Relaxed structures: amorphous La61Y20Ti19 oxide

A learned potential made each cell by melting and quenching, and DFT then relaxed it at 0 K.

A cell of the glass, with its volume free (La24O62Ti7Y8), relaxed in r2SCAN+rVV10:
101
Lattice="11.6662 0 0 0 11.6662 0 0 0 11.6662" pbc="T T T"
La 4.899 6.571 0.009
La 0.648 3.162 0.13
O 0.842 0.879 0.165
O 0.078 9.74 0.249
La 8.795 5.785 0.258
O 2.374 5.077 0.445
Ti 1.687 6.727 0.528
O 11.548 6.64 0.612
O 9.941 3.814 0.717
O 8.36 1.445 0.806
O 7.093 7.351 0.866
O 8.842 10.111 1.065
Y 10.368 8.495 1.178
O 3.419 11.064 1.572
O 2.645 7.535 1.883
O 4.54 2.672 1.958
O 5.113 5.501 2.01
La 1.03 11.029 2.091
O 0.924 3.473 2.369
O 10.641 0.585 2.542
Y 8.403 11.645 2.633
O 8.204 5.19 2.672
La 6.568 3.576 2.88
La 3.013 4.398 2.897
La 10.34 3.458 2.973
Y 6.624 6.951 2.952
O 11.133 9.215 3.016
O 6.318 11.311 3.212
La 4.243 0.787 3.38
Ti 3.336 7.989 3.565
O 5.09 8.417 3.659
O 8.737 2.026 4.117
O 1.588 0.369 4.164
O 10.487 5.338 4.174
O 8.067 7.838 4.428
O 6.199 5.277 4.54
O 3.148 6.446 4.473
O 2.345 9.08 4.578
O 3.375 2.937 4.675
O 8.812 10.755 4.728
La 10.93 0.697 4.843
O 6.206 2.095 4.804
Y 10.065 8.867 4.798
La 6.39 10.081 5.152
La 8.314 5.673 5.39
O 11.419 3.185 5.504
O 4.366 11.34 5.496
Ti 7.83 1.79 5.801
Ti 11.287 5.162 5.779
O 10.969 7.146 5.913
Y 2.235 10.897 5.933
O 11.413 10.324 6.057
La 4.681 5.888 6.217
Y 1.823 3.075 6.267
O 1.378 5.268 6.263
La 1.467 7.66 6.504
La 4.772 1.858 6.677
O 9.559 1.173 6.769
O 7.754 3.31 6.757
O 5.525 8.226 6.774
O 6.941 0.445 6.87
O 2.442 1.101 7.124
O 10.026 5.064 7.124
O 3.776 4.008 7.339
O 7.002 6.086 7.323
O 8.677 8.386 7.585
O 2.261 9.561 7.739
La 9.653 10.699 7.725
O 3.303 6.835 7.906
Ti 6.901 7.916 7.952
La 10.094 2.982 8.233
O 0.852 3.165 8.423
O 0.26 7.321 8.638
Y 9.884 6.774 8.658
O 6.366 9.766 8.742
O 5.386 2.111 8.929
La 4.151 8.821 8.861
La 6.785 4.321 8.98
La 2.58 4.913 9.119
Y 6.762 0.414 9.152
O 11.444 11.13 9.196
La 1.694 0.986 9.353
O 8.008 2.278 9.591
O 6.424 7.249 9.614
O 9.053 4.949 9.691
La 0.906 9.126 9.837
O 8.615 11.036 9.795
O 4.737 4.813 10.17
O 2.966 10.648 10.267
O 10.43 2.223 10.478
O 2.684 2.726 10.52
O 2.504 7.404 10.693
O 9.416 7.837 10.674
La 7.422 9.207 10.989
O 5.495 0.174 11.107
La 10.292 0.015 11.341
La 4.799 2.635 11.253
Ti 8.687 2.752 11.3
O 4.938 9.046 11.379
O 7.19 3.945 11.603
Ti 4.189 10.677 11.629

A cell of the glass, with its volume free (La23O61Ti8Y7), relaxed in r2SCAN+rVV10:
99
Lattice="11.4349 0 0 0 11.4349 0 0 0 11.4349" pbc="T T T"
La 9.678 2.767 0.262
Ti 11.035 6.245 0.293
O 1.29 6.999 0.495
La 7.341 6.587 0.634
La 3.807 0.794 0.71
O 7.929 4.201 0.837
O 2.905 10.002 0.756
O 2.622 3.605 0.922
Y 3.368 5.729 0.894
O 11.039 4.61 0.998
Ti 4.514 8.909 1.039
O 8.807 9.628 1.022
La 7.253 11.415 1.111
O 5.687 2.095 1.204
O 5.424 5.425 1.513
La 0.083 11.285 1.46
O 9.41 0.871 1.62
O 10.301 6.974 1.851
O 6.152 8.466 1.888
O 2.087 1.1 2.247
O 3.531 7.893 2.246
La 1.234 3.396 2.685
La 6.546 3.673 2.71
O 4.984 11.108 2.741
O 10.28 3.072 2.885
La 1.243 7.501 3.039
O 7.646 6.095 3.109
La 8.734 8.575 3.135
O 11.062 9.376 3.141
Y 9.851 5.194 3.2
O 2.989 5.515 3.186
La 5.137 6.852 3.558
O 0.437 5.345 3.883
O 0.149 0.517 3.971
O 7.041 1.696 4.049
La 3.098 0.479 4.17
La 9.401 1.555 4.317
O 1.996 9.812 4.343
O 8.533 10.569 4.491
Ti 0.253 10.286 4.588
La 6.208 10.991 4.672
O 5.769 4.715 4.817
O 9.495 7.043 4.759
O 2.143 2.816 5.014
O 6.651 8.21 5.052
O 8.631 3.924 5.21
La 2.531 5.286 5.446
O 1.417 7.38 5.422
Y 7.63 5.967 5.473
O 4.818 1.281 5.921
O 4.111 7.343 5.854
La 6.443 2.827 6.185
O 4.68 9.96 6.221
O 2.034 0.285 6.304
O 11.139 9.783 6.264
Ti 1.338 1.942 6.424
O 10.98 1.856 6.404
La 10.812 7.286 6.591
Ti 5.595 8.269 6.575
La 2.504 9.056 6.652
O 8.201 1.182 6.915
La 8.821 10.266 6.99
O 0.426 5.067 7.053
O 8.975 5.8 7.269
O 6.209 6.534 7.321
La 9.844 3.683 7.352
O 7.004 8.991 7.704
O 3.072 5.288 7.88
La 4.002 0.572 8.08
O 1.774 2.263 8.175
O 9.624 8.442 8.291
O 1.361 7.517 8.427
O 6.857 2.794 8.53
Ti 1.411 5.69 8.459
O 4.587 8.659 8.62
Y 7.942 7.022 8.706
O 2.229 10.617 8.809
O 6.347 11.326 8.786
Ti 7.99 1.308 8.956
La 0.134 0.47 9.145
Y 4.695 6.378 9.079
O 9.62 2.324 9.213
O 9.231 11.111 9.169
Ti 6.022 9.639 9.448
O 0.753 4.948 9.95
O 4.005 1.883 10.034
O 6.599 5.75 10.01
Y 2.231 3.245 10.276
O 7.294 8.589 10.265
O 3.908 4.806 10.363
La 2.084 8.886 10.354
Y 9.532 9.202 10.437
O 9.619 6.837 10.636
La 5.953 3.427 10.656
O 7.644 1.473 10.784
O 0.076 10.096 10.797
O 0.551 1.609 11.076
O 4.228 7.642 11.135
O 5.364 10.312 11.152

A cell of the glass, with its volume free (La24O62Ti7Y8), relaxed in r2SCAN+rVV10:
101
Lattice="11.566 0 0 0 11.566 0 0 0 11.566" pbc="T T T"
Y 2.759 6.319 0.526
O 8.085 6.387 0.555
O 2.757 11.027 0.622
O 1.693 8.571 0.692
O 4.951 5.728 0.786
La 8.242 9.023 0.788
La 4.557 3.403 0.896
O 10.464 8.104 1.016
O 6.985 11.069 1.178
La 10.135 5.308 1.273
O 4.381 8.892 1.356
O 11.03 0.237 1.503
O 2.286 4.275 1.601
Y 4.745 11.519 1.637
La 8.102 1.546 2.257
La 1.105 2.303 2.336
La 1.246 10.686 2.289
O 10.409 3.204 2.428
O 6.465 3.445 2.419
O 3.523 1.785 2.463
La 6.574 5.879 2.61
O 2.697 6.981 2.634
Y 0.449 7.789 2.559
O 7.637 8.348 2.897
Ti 3.689 8.568 3.049
O 8.862 5.537 3.266
O 0.136 5.856 3.272
O 6.048 0.753 3.352
O 3.908 10.439 3.403
Y 2.284 5.182 3.82
O 8.594 0.121 3.933
O 5.092 8.005 3.998
O 1.976 8.931 4.029
O 4.479 4.874 4.083
La 6.652 10.152 4.101
O 1.113 0.316 4.218
La 4.953 2.534 4.211
O 10.908 8.842 4.15
O 1.139 3.46 4.513
La 10.437 4.223 4.582
La 8.922 7.552 4.745
La 10.344 11.117 5.196
O 7.062 6.047 5.467
La 2.973 10.983 5.498
La 4.807 6.528 5.74
Y 0.798 7.994 5.844
O 2.382 6.293 5.907
O 8.244 9.553 5.875
O 10.685 1.87 5.975
O 10.629 6.492 6.038
O 3.494 1.921 6.112
O 5.242 10.542 6.167
O 6.171 2.309 6.292
La 1.28 2.459 6.773
O 9.497 3.906 6.904
O 11.282 9.634 6.949
Y 6.784 0.297 6.986
La 7.197 4.28 6.969
O 2.444 9.191 6.992
O 9.062 0.319 7.362
Ti 9.728 2.066 7.573
Ti 4.433 2.489 7.636
O 1.591 0.141 7.656
O 4.928 4.292 7.763
O 0.978 4.574 8.036
O 4.611 7.078 7.978
La 10.544 5.706 8.153
Y 2.491 6.224 8.23
Ti 1.154 10.047 8.184
La 9.127 9.64 8.408
O 5.147 1.023 8.51
O 0.757 7.437 8.514
La 4.771 9.324 8.466
O 8.039 2.446 8.648
O 6.885 10.403 8.57
O 2.887 2.57 8.664
O 11.02 2.153 8.803
O 7.75 5.409 8.969
O 2.464 9.924 9.623
O 11.379 10.14 9.602
O 9.726 7.521 9.674
La 5.341 5.813 9.95
La 3.048 0.668 10.102
O 6.992 7.814 10.108
O 3.089 5.022 10.185
Ti 8.184 3.391 10.257
La 1.085 3.838 10.303
Ti 8.269 6.597 10.291
La 6.789 0.314 10.447
O 3.613 7.688 10.442
O 9.651 4.553 10.536
O 4.824 10.319 10.638
O 8.854 10.588 10.579
Y 0.155 8.117 10.669
O 6.523 3.783 10.777
La 10.665 0.554 10.863
O 1.249 1.847 11.337
O 8.598 1.938 11.347
O 0.582 5.998 11.382
Ti 3.381 9.304 11.353
O 4.873 1.367 11.472

A cell of the glass, with its volume free (La24O62Ti7Y8), relaxed in r2SCAN+rVV10:
101
Lattice="11.6278 0 0 0 11.6278 0 0 0 11.6278" pbc="T T T"
O 0.267 5.697 0.035
O 6.815 2.55 0.35
O 9.496 3.672 0.302
O 7.417 5.491 0.421
La 9.581 6.426 0.393
Y 4.216 10.247 0.369
O 0.325 1.583 0.59
La 0.182 9.565 0.651
La 5.704 7.013 0.897
O 2.314 8.476 1.04
O 2.233 11.348 0.965
O 5.025 0.628 1.128
O 9.591 8.553 1.179
O 6.242 9.539 1.295
La 11.545 3.83 1.404
O 8.639 11.437 1.758
O 2.251 3.729 1.923
Y 4.148 2.682 1.997
La 2.649 6.054 2.037
Ti 1.153 0.826 2.13
La 7.63 4.164 2.335
O 5.161 4.649 2.279
O 0.185 10.982 2.595
O 9.745 5.608 2.684
O 6.935 6.812 2.933
La 6.442 11.524 2.854
O 0.668 5.463 3.068
O 4.177 7.509 3.148
O 2.542 1.438 3.213
O 11.525 2.078 3.157
La 8.455 8.405 3.297
La 2.439 9.278 3.429
O 8.07 1.883 3.612
La 9.905 0.535 3.696
O 4.241 10.657 3.844
O 5.278 1.85 3.883
O 0.234 7.988 3.95
Ti 10.939 6.24 4.079
Y 5.324 5.811 4.218
La 1.49 3.581 4.364
O 3.223 5.077 4.63
O 7.111 9.891 4.567
O 7.169 4.52 4.691
O 9.874 10.065 4.811
O 9.491 7.157 4.969
Y 3.653 0.888 5.102
O 1.073 10.478 5.235
Y 6.853 2.454 5.347
Ti 11.427 9.244 5.301
O 11.251 5.132 5.508
La 5.071 9.086 5.483
O 2.729 8.381 5.614
O 1.923 1.986 5.976
O 5.165 6.778 6.279
La 8.765 5.327 6.4
O 9.736 2.759 6.63
O 5.038 2.023 6.678
La 2.888 6.283 6.715
La 8.41 9.844 6.729
O 3.976 10.986 6.677
O 7.537 0.696 6.814
O 11.341 8.975 7.105
O 7.054 3.792 7.339
O 8.103 7.426 7.448
La 0.425 1.979 7.54
O 6.239 9.589 7.542
La 2.174 9.851 7.472
O 10.108 0.188 7.667
Ti 8.924 1.557 7.691
O 3.648 4.182 7.756
Ti 5.297 3.447 7.863
La 5.542 0.087 8.256
O 3.487 8.102 8.297
O 1.094 0.151 8.607
La 5.74 7.508 8.65
O 9.235 5.524 8.948
O 8.911 9.467 8.999
O 1.992 6.007 9.084
Ti 8.978 7.54 9.1
Y 11.017 10.189 9.064
O 5.606 2.377 9.345
O 5.501 5.13 9.34
O 8.882 2.189 9.401
O 1.259 3.149 9.505
La 11.588 5.227 9.493
O 10.618 7.613 9.948
Y 3.406 4.41 10.034
La 7.509 4.136 10.084
O 1.26 9.467 10.099
O 4.178 11.604 10.231
O 7.718 7.553 10.422
Y 2.641 7.734 10.387
O 6.906 0.187 10.571
La 2.067 1.07 10.593
O 4.738 8.492 10.747
O 10.326 10.918 10.989
Ti 5.599 1.443 11.155
O 3.879 2.59 11.342
La 8.045 9.863 11.373
O 3.585 5.999 11.524
La 9.243 1.36 11.585

A cell of the glass, with its volume free (La24O64Ti8Y8), relaxed in r2SCAN+rVV10:
104
Lattice="11.6382 0 0 0 11.6382 0 0 0 11.6382" pbc="T T T"
O 4.251 1.977 0.116
O 4.614 7.991 0.295
O 1.53 10.462 0.535
O 1.242 5.396 0.653
La 10.623 10.148 1.148
La 9.935 2.57 1.17
Y 9.186 6.788 1.2
O 0.71 1.925 1.295
La 2.75 3.582 1.279
La 5.538 6.099 1.385
O 8.631 0.131 1.47
O 7.297 8.171 1.665
O 4.868 11.137 1.658
La 6 1.893 1.769
La 3.306 9.271 1.885
O 10.374 4.861 2.036
Y 6.923 10.343 2.063
O 5.105 3.881 2.38
O 10.666 8.081 2.442
O 2.916 7.215 2.725
O 8.111 2.983 2.766
La 0.747 6.237 2.887
O 8.174 5.728 3.082
La 1.216 0.901 3.393
O 1.922 4.248 3.359
O 10.859 11.195 3.354
O 6.713 0.534 3.535
O 3.614 1.581 3.534
Ti 9.57 4.312 3.622
O 5.191 9.2 3.578
O 10.469 2.556 3.701
Y 8.896 0.699 3.934
O 5.535 6.215 3.902
O 8.341 9.981 3.949
Y 6.607 4.326 3.969
La 7.25 7.807 4.01
O 2.472 10.327 3.974
La 4.762 11.443 4.513
Y 3.942 7.438 4.662
La 10.486 9.238 4.765
O 10.768 5.168 4.918
O 0.983 8.083 4.876
La 3.193 3.483 5.1
O 8.46 4.073 5.221
O 9.085 7.342 5.393
O 1.529 1.779 5.508
Ti 1.96 9.636 5.657
O 5.689 3.656 5.819
O 3.299 5.737 5.829
O 9.291 1.182 6.114
La 11.097 2.834 6.152
O 5.567 7.905 6.249
Ti 9.328 5.645 6.333
O 0.635 10.607 6.274
O 3.516 10.623 6.463
O 6.381 0.747 6.631
La 1.059 6.466 6.707
O 2.608 8.236 6.837
Y 7.552 2.8 6.859
O 1.249 4.204 6.959
O 7.658 5.922 7.099
La 5.293 5.631 7.272
La 7.808 8.313 7.268
O 9.77 9.47 7.269
La 2.314 0.73 7.548
O 9.444 3.934 7.558
O 10.419 6.46 7.557
Y 4.389 9.004 7.86
O 3.285 2.81 8.017
La 10.163 11.531 8.041
O 0.195 1.515 8.176
Ti 6.469 0.124 8.283
O 6.342 9.94 8.447
Ti 2.082 4.117 8.62
O 6.669 3.833 8.666
O 3.491 5.251 8.825
O 8.058 0.617 9.074
O 5.185 7.323 9.097
O 5.126 0.911 9.181
O 0.937 5.716 9.246
O 8.371 7.46 9.262
La 8.582 5.028 9.533
La 10.68 8.005 9.542
O 0.017 10.235 9.6
O 2.307 0.116 9.835
O 3.36 9.381 9.791
La 4.82 3.279 9.91
O 1.767 3.469 10.351
Y 3.324 6.919 10.408
Ti 1.615 9.851 10.41
La 0.579 1.419 10.608
O 1.288 8.078 10.693
La 6.866 8.328 10.748
O 10.695 3.542 10.796
Ti 0.232 5.003 10.839
O 10.036 0.507 10.978
O 10.396 6.138 10.968
La 4.355 11.383 11.016
Ti 8.185 0.484 11.105
O 6.847 10.801 11.331
O 7.6 2.118 11.494
O 4.134 5.086 11.507
O 7.436 5.989 11.529
O 9.417 8.75 11.485

A cell of the glass, with its volume free (La24O62Ti7Y8), relaxed in r2SCAN+rVV10:
101
Lattice="11.6093 0 0 0 11.6093 0 0 0 11.6093" pbc="T T T"
Ti 0.757 0.148 0.003
Ti 5.993 9.201 0.07
O 2.039 1.51 0.309
Y 0.904 3.384 0.366
O 6.205 5.546 0.433
La 9.62 10.159 0.36
Y 9.307 2.457 0.824
O 8.065 0.594 0.858
La 4.636 3.863 0.859
O 10.324 7.963 1.046
O 4.636 8.424 0.951
O 7.53 9.057 1.084
La 8.242 6.309 1.354
O 0.437 5.292 1.544
La 2.435 9.265 1.597
O 0.298 11.014 1.571
Y 5.92 0.633 1.666
O 3.529 6.091 1.841
O 2.499 3.73 2.018
O 11.2 2.406 2.129
O 8.476 4.047 2.169
O 3.812 11.533 2.438
Ti 1.91 5.554 2.519
O 5.376 2.484 2.741
O 9.479 10.131 2.652
O 1.31 7.371 3.126
Ti 7.835 9.432 3.078
La 2.491 1.761 3.216
O 7.233 7.687 3.205
Y 10.834 8.17 3.192
La 4.997 7.1 3.281
O 9.676 6.352 3.357
O 6.593 10.678 3.529
La 10.616 4.17 3.61
La 10.675 0.421 3.709
O 3.63 8.863 3.702
La 7.05 3.432 4.037
O 1.524 4.666 4.197
O 9.124 2.192 4.322
O 0.177 9.796 4.517
Y 4.369 10.801 4.474
O 8.831 9.042 4.726
O 0.789 1.394 4.791
O 6.404 5.603 4.753
O 3.514 1.138 5.243
O 3.627 6.487 5.261
La 8.434 6.77 5.312
La 1.932 8.253 5.401
Ti 2.653 5.005 5.618
O 9.784 4.727 5.726
O 10.991 7.623 5.804
O 10.027 11.357 5.988
Ti 10.703 9.514 6.107
O 3.01 10.065 6.093
La 7.669 10.569 6.214
O 5.559 11.223 6.229
O 6.929 2.959 6.326
O 3.889 4.014 6.441
La 9.187 2.402 6.696
La 1.707 0.408 6.814
La 5.066 1.763 6.983
O 1.613 5.496 6.982
La 5.543 6.014 7.001
O 6.441 8.414 6.964
O 9.305 9.269 7.442
O 0.311 9.97 7.404
La 10.951 5.791 7.55
O 7.776 6.067 7.778
O 8.184 0.582 7.945
La 4.599 9.697 7.982
O 10.939 1.626 8.308
O 3.016 1.949 8.355
O 9.596 4.041 8.479
Y 10.103 11.166 8.558
O 3.238 7.863 8.73
O 2.689 10.8 8.708
La 2.738 4.13 8.761
O 5.442 0.293 8.869
La 8.04 8.106 8.981
O 5.145 5.062 9.059
O 11.382 7.465 9.1
O 0.482 4.026 9.511
Y 1.413 9.123 9.494
Ti 10.561 2.953 9.639
La 7.559 4.649 9.761
O 8.434 10.353 9.985
Y 7.213 0.654 10.115
O 5.873 8.399 10.052
La 3.675 0.636 10.34
O 8.515 2.478 10.27
O 11.379 10.605 10.331
O 8.72 6.503 10.595
La 3.936 6.8 10.744
O 2.852 4.547 10.995
O 11.105 1.593 11.091
La 11.254 6.468 11.142
O 10.324 4.133 11.341
O 1.825 7.788 11.344
O 2.198 10.57 11.289
O 5.521 1.96 11.435
O 5.568 10.913 11.482
